Relaxed structures: Fm-3m Co(111) on Fm-3m Pt(111)

4 cells of Co(111) on 3 of Pt(111), with [1-10] along [1-21]; the film is strained by −2.7% and −2.7% in the plane and +3.0% along its normal. The learned potential PET-MAD placed the film on the substrate, for up to three pairs of terminations. DFT then relaxed up to 6 Å on each side of the interface, with the rest of the substrate held and the rest of the film rigid, and the same atoms of each slab alone.

The strained slab of Fm-3m Co(111) alone (Co24), relaxed in r2SCAN+rVV10:
24
Lattice="0 4.8199 0 -4.1741 -2.4099 0 0 0 24" pbc="T T F"
Co -3.472 -1.221 6.948
Co -1.385 -0.016 6.948
Co -3.472 1.189 6.948
Co -1.385 2.394 6.948
Co -2.776 -0.015 8.936
Co -0.689 1.19 8.936
Co -2.776 2.395 8.936
Co -0.689 3.6 8.936
Co -4.167 -0.013 11
Co -2.08 1.192 11
Co -4.167 2.397 11
Co -2.08 3.601 11
Co -3.47 -1.217 13.041
Co -1.383 -0.012 13.041
Co -3.47 1.193 13.041
Co -1.383 2.398 13.041
Co -2.774 -0.012 15.123
Co -0.687 1.193 15.123
Co -2.774 2.398 15.123
Co -0.687 3.603 15.123
Co -4.166 -0.012 17.204
Co -2.079 1.193 17.204
Co -4.166 2.398 17.204
Co -2.079 3.603 17.204
